Relaxed surfaces of ZrSiSe (P4/nmm)

Miller indices refer to the conventional cell with roughly a = 3.6 Å, c = 8.3 Å. A slab's termination, or an adsorbate's site, needn't be the most stable one. Unless it was free, the lattice is the bulk crystal's, which may come from another functional.

A (001) slab (4 Se, 4 Si and 4 Zr atoms), relaxed in r2SCAN+rVV10:
12
Lattice="3.6123 0 0 0 3.6123 0 0 0 29.8579" pbc="T T F"
Se 2.709 2.709 7.418
Zr 0.903 0.903 8.542
Si 2.709 0.903 10.685
Si 0.903 2.709 10.685
Zr 2.709 2.709 12.846
Se 0.903 0.903 13.866
Se 2.709 2.709 15.992
Zr 0.903 0.903 17.012
Si 2.709 0.903 19.173
Si 0.903 2.709 19.173
Zr 2.709 2.709 21.316
Se 0.903 0.903 22.44

A (111) slab (10 Se, 10 Si and 10 Zr atoms), relaxed in r2SCAN+rVV10:
30
Lattice="5.1086 0 0 2.5543 8.874 0 0 0 25.9916" pbc="T T F"
Se 2.554 2.567 7.526
Zr 5.109 1.732 7.793
Se 5.109 4.779 8.246
Si 3.844 8.178 8.16
Si 6.373 8.178 8.16
Zr 2.554 5.708 8.723
Zr 2.554 1.019 9.998
Se 5.109 2.026 10.346
Si 3.823 7.432 10.53
Si 6.394 7.432 10.53
Se 2.554 3.998 10.79
Zr 5.109 4.963 11.094
Zr 5.109 0.229 12.448
Se 2.554 1.221 12.704
Si 3.838 6.668 12.996
Si 6.379 6.668 12.996
Se 5.109 3.242 13.287
Zr 2.554 4.233 13.544
Zr 5.109 8.373 14.897
Se 5.109 0.465 15.202
Si 3.823 5.905 15.462
Si 6.394 5.905 15.462
Se 2.554 2.437 15.645
Zr 5.109 3.444 15.994
Zr 2.554 7.629 17.268
Se 5.109 8.558 17.746
Si 3.844 5.159 17.832
Si 6.373 5.159 17.832
Zr 2.554 2.731 18.199
Se 5.109 1.895 18.465

A (212) slab (14 Se, 14 Si and 14 Zr atoms), relaxed in r2SCAN+rVV10:
42
Lattice="8.0774 0 0 1.6155 9.0919 0 0 0 25.5754" pbc="T T F"
Se 8.525 7.381 7.395
Si 7.801 1.953 7.947
Zr 2.671 8.543 8.178
Si 2.009 2.137 8.739
Zr 8.586 4.483 8.684
Se 5.236 8.07 8.761
Se 2.922 5.646 8.902
Zr 6.041 0.106 9.374
Si 4.413 2.437 9.396
Si 6.857 2.729 10.087
Zr 5.209 5.026 10.167
Se 7.643 6.269 10.458
Se 1.963 8.512 10.634
Zr 2.838 0.645 10.949
Si 1.204 2.999 10.911
Zr 2.021 5.629 11.598
Si 3.64 3.271 11.651
Se 5.269 0.031 12.005
Se 4.449 6.874 12.004
Si 6.039 3.579 12.412
Zr 7.655 1.301 12.471
Zr 6.885 6.162 13.104
Si 8.5 3.884 13.164
Se 2.013 0.589 13.571
Se 9.27 7.433 13.57
Si 2.822 4.192 13.924
Zr 4.441 1.834 13.978
Zr 3.624 6.818 14.627
Si 5.258 4.464 14.665
Se 6.115 8.043 14.942
Se 6.896 1.195 15.118
Zr 1.253 2.437 15.408
Si 7.682 4.734 15.489
Si 2.049 5.026 16.179
Zr 8.498 7.357 16.201
Se 3.54 1.817 16.673
Si 4.453 5.326 16.836
Se 2.842 8.485 16.814
Zr 5.954 2.98 16.891
Zr 5.406 8.012 17.398
Si 6.738 5.51 17.629
Se 6.015 0.082 18.18

A (101) slab (10 Se, 10 Si and 10 Zr atoms), relaxed in r2SCAN+rVV10:
30
Lattice="3.6123 0 0 0 9.2343 0 0 0 30.7969" pbc="T T F"
Se 2.709 1.973 7.408
Si 2.709 7.343 7.916
Zr 0.903 0.37 8.674
Zr 2.709 4.741 8.808
Si 0.903 6.804 9.487
Se 0.903 3.119 10.007
Se 2.709 0.465 10.769
Si 2.709 6.049 11.253
Zr 2.709 3.363 12.074
Zr 0.903 8.055 12.067
Si 0.903 5.366 12.887
Se 0.903 1.704 13.32
Se 2.709 8.284 14.139
Si 2.709 4.636 14.581
Zr 2.709 1.94 15.393
Zr 0.903 6.637 15.404
Si 0.903 3.941 16.216
Se 0.903 0.293 16.658
Se 2.709 6.873 17.476
Si 2.709 3.211 17.91
Zr 2.709 0.522 18.73
Zr 0.903 5.214 18.722
Si 0.903 2.528 19.544
Se 0.903 8.112 20.028
Se 2.709 5.458 20.79
Si 2.709 1.773 21.31
Zr 0.903 3.836 21.989
Zr 2.709 8.207 22.123
Si 0.903 1.234 22.881
Se 0.903 6.604 23.389

A (112) slab (10 Se, 10 Si and 10 Zr atoms), relaxed in r2SCAN+rVV10:
30
Lattice="5.1086 0 0 0 9.9157 0 0 0 24.844" pbc="T T F"
Se 0 4.135 7.426
Zr 2.554 4.893 8.103
Si 1.253 7.346 8.161
Si 3.856 7.346 8.161
Se 0 0.641 8.323
Zr 2.554 9.719 8.329
Se 2.554 2.605 9.532
Zr 0 3.49 10.109
Si 1.287 6.027 10.271
Si 3.821 6.027 10.271
Zr 0 8.535 10.374
Se 2.554 9.407 10.89
Se 0 1.274 11.761
Zr 2.554 2.147 12.306
Si 1.266 4.652 12.422
Si 3.843 4.652 12.422
Zr 2.554 7.156 12.538
Se 0 8.03 13.083
Se 2.554 9.812 13.954
Zr 0 0.769 14.47
Si 1.287 3.277 14.573
Si 3.821 3.277 14.573
Zr 0 5.814 14.735
Se 2.554 6.699 15.312
Se 0 8.662 16.521
Zr 2.554 9.5 16.515
Si 1.253 1.957 16.683
Si 3.856 1.957 16.683
Zr 2.554 4.411 16.741
Se 0 5.168 17.418

A (113) slab (12 Se, 12 Si and 12 Zr atoms), relaxed in r2SCAN+rVV10:
36
Lattice="5.1086 0 0 2.5543 11.4431 0 0 0 26.8467" pbc="T T F"
Se 5.109 3.222 7.54
Zr 2.554 3.919 8.327
Si 3.839 6.334 8.798
Si 6.378 6.334 8.798
Se 2.554 1.436 9.328
Zr 2.554 8.642 9.421
Se 5.109 9.423 9.498
Zr 5.109 2.246 10.059
Si 1.292 4.674 10.652
Si 3.817 4.674 10.652
Se 2.554 11.155 11.115
Zr 5.109 7.103 11.204
Zr 2.554 0.469 11.896
Se 2.554 7.848 11.875
Si 1.275 2.912 12.509
Si 3.833 2.912 12.509
Zr 2.554 5.35 13.089
Se 5.109 9.421 13.056
Se 5.109 6.093 13.791
Zr 2.554 10.164 13.758
Si 1.279 1.159 14.337
Si 3.83 1.159 14.337
Zr 5.109 3.601 14.951
Se 2.554 7.666 14.971
Zr 5.109 8.41 15.642
Se 2.554 4.359 15.732
Si 3.817 10.84 16.195
Si 6.401 10.84 16.195
Zr 2.554 1.825 16.788
Se 5.109 6.091 17.348
Zr 2.554 6.872 17.426
Se 5.109 2.635 17.519
Si 3.839 9.18 18.048
Si 6.378 9.18 18.048
Zr 5.109 0.152 18.52
Se 2.554 0.849 19.307
